Relaxed crystal structures

RbAg3Se2 (C2/m), relaxed in PBE:
{"group": "C2/m", "cell": {"a": 16.779, "b": 4.449, "c": 9.091, "beta": 113.69}, "sites": [["Rb", "4i", 0.1363, 0, 0.0486], ["Ag", "4i", 0.0581, 0, 0.403], ["Ag", "4i", 0.312, 0, 0.5662], ["Ag", "4i", 0.4086, 0, 0.3588], ["Se", "4i", 0.1977, 0, 0.6965], ["Se", "4i", 0.4813, 0, 0.7807]]}

RbAg3S2 (C2/m), relaxed in PBE:
{"group": "C2/m", "cell": {"a": 16.185, "b": 4.346, "c": 9.031, "beta": 114.98}, "sites": [["Rb", "4i", 0.1334, 0, 0.0384], ["Ag", "4i", 0.0622, 0, 0.4053], ["Ag", "4i", 0.3112, 0, 0.5964], ["Ag", "4i", 0.4021, 0, 0.3501], ["S", "4i", 0.195, 0, 0.7033], ["S", "4i", 0.4811, 0, 0.7701]]}

Li2BaMgAs2 (C2/m), no spin, relaxed in PBE:
{"group": "C2/m", "cell": {"a": 16.797, "b": 4.435, "c": 8.371, "beta": 116.52}, "sites": [["Ba", "4i", 0.131, 0, 0.041], ["Li", "4i", 0.0667, 0, 0.397], ["Li", "4i", 0.3074, 0, 0.5517], ["Mg", "4i", 0.4, 0, 0.3593], ["As", "4i", 0.205, 0, 0.7069], ["As", "4i", 0.477, 0, 0.7526]]}

Li2BaZnAs2 (C2/m), relaxed in PBE:
{"group": "C2/m", "cell": {"a": 16.871, "b": 4.261, "c": 8.29, "beta": 116.48}, "sites": [["Ba", "4i", 0.1358, 0, 0.0424], ["Zn", "4i", 0.0707, 0, 0.4126], ["Li", "4i", 0.3065, 0, 0.5265], ["Li", "4i", 0.402, 0, 0.3551], ["As", "4i", 0.2058, 0, 0.7013], ["As", "4i", 0.4779, 0, 0.7588]]}

Li2BaZnAs2 (C2/m), no spin, relaxed in PBE:
{"group": "C2/m", "cell": {"a": 16.193, "b": 4.317, "c": 8.266, "beta": 114.91}, "sites": [["Ba", "4i", 0.1335, 0, 0.0436], ["Li", "4i", 0.0566, 0, 0.3977], ["Li", "4i", 0.3107, 0, 0.5419], ["Zn", "4i", 0.4061, 0, 0.36], ["As", "4i", 0.1974, 0, 0.6969], ["As", "4i", 0.4793, 0, 0.7662]]}

Li2LaCuAs2 (C2/m), relaxed in PBE:
{"group": "C2/m", "cell": {"a": 15.996, "b": 4.154, "c": 7.769, "beta": 117.96}, "sites": [["La", "4i", 0.132, 0, 0.035], ["Cu", "4i", 0.0707, 0, 0.4037], ["Li", "4i", 0.3065, 0, 0.529], ["Li", "4i", 0.4042, 0, 0.3597], ["As", "4i", 0.2119, 0, 0.7252], ["As", "4i", 0.4797, 0, 0.7711]]}

Li3LaAs2 (C2/m), no spin, relaxed in PBE:
{"group": "C2/m", "cell": {"a": 15.785, "b": 4.2, "c": 7.864, "beta": 116.23}, "sites": [["La", "4i", 0.1312, 0, 0.0415], ["Li", "4i", 0.063, 0, 0.412], ["Li", "4i", 0.3068, 0, 0.5292], ["Li", "4i", 0.3986, 0, 0.3401], ["As", "4i", 0.2128, 0, 0.7311], ["As", "4i", 0.4766, 0, 0.7736]]}

Li2BaZnAs2 (C2/m), relaxed in PBE:
{"group": "C2/m", "cell": {"a": 16.537, "b": 4.319, "c": 8.21, "beta": 114.93}, "sites": [["Ba", "4i", 0.1278, 0, 0.0474], ["Li", "4i", 0.0619, 0, 0.4045], ["Zn", "4i", 0.3126, 0, 0.5389], ["Li", "4i", 0.4082, 0, 0.3658], ["As", "4i", 0.2075, 0, 0.6934], ["As", "4i", 0.474, 0, 0.7562]]}

NaLiBaZnAs2 (C2/m), no spin, relaxed in PBE:
{"group": "C2/m", "cell": {"a": 18.78, "b": 4.403, "c": 8.976, "beta": 124}, "sites": [["Ba", "4i", 0.1465, 0, 0.0086], ["Zn", "4i", 0.0604, 0, 0.4094], ["Na", "4i", 0.3171, 0, 0.5631], ["Li", "4i", 0.3975, 0, 0.3666], ["As", "4i", 0.2029, 0, 0.7038], ["As", "4i", 0.502, 0, 0.7514]]}

LiBaMgAuAs2 (C2/m), relaxed in PBE:
{"group": "C2/m", "cell": {"a": 16.951, "b": 4.437, "c": 8.524, "beta": 116.93}, "sites": [["Ba", "4i", 0.1298, 0, 0.0332], ["Au", "4i", 0.0814, 0, 0.4035], ["Li", "4i", 0.3105, 0, 0.5686], ["Mg", "4i", 0.3968, 0, 0.3608], ["As", "4i", 0.2124, 0, 0.7284], ["As", "4i", 0.4847, 0, 0.7641]]}

Li2BaZnSbAs (C2/m), no spin, relaxed in PBE:
{"group": "C2/m", "cell": {"a": 16.811, "b": 4.482, "c": 8.369, "beta": 114.44}, "sites": [["Ba", "4i", 0.1372, 0, 0.0381], ["Li", "4i", 0.07, 0, 0.4235], ["Li", "4i", 0.3025, 0, 0.5311], ["Zn", "4i", 0.3987, 0, 0.3615], ["As", "4i", 0.2049, 0, 0.7081], ["Sb", "4i", 0.4764, 0, 0.7596]]}

Li2BaZnSbAs (C2/m), relaxed in PBE:
{"group": "C2/m", "cell": {"a": 17.474, "b": 4.359, "c": 8.536, "beta": 116.52}, "sites": [["Ba", "4i", 0.1297, 0, 0.0383], ["Zn", "4i", 0.0663, 0, 0.4022], ["Li", "4i", 0.3113, 0, 0.5323], ["Li", "4i", 0.4093, 0, 0.3626], ["Sb", "4i", 0.2052, 0, 0.7068], ["As", "4i", 0.4788, 0, 0.7612]]}

Li2BaZnSbAs (C2/m), relaxed in PBE:
{"group": "C2/m", "cell": {"a": 16.476, "b": 4.444, "c": 8.622, "beta": 114.48}, "sites": [["Ba", "4i", 0.1312, 0, 0.0539], ["Li", "4i", 0.0394, 0, 0.3743], ["Li", "4i", 0.3209, 0, 0.5475], ["Zn", "4i", 0.414, 0, 0.3512], ["Sb", "4i", 0.1909, 0, 0.6898], ["As", "4i", 0.4818, 0, 0.7866]]}
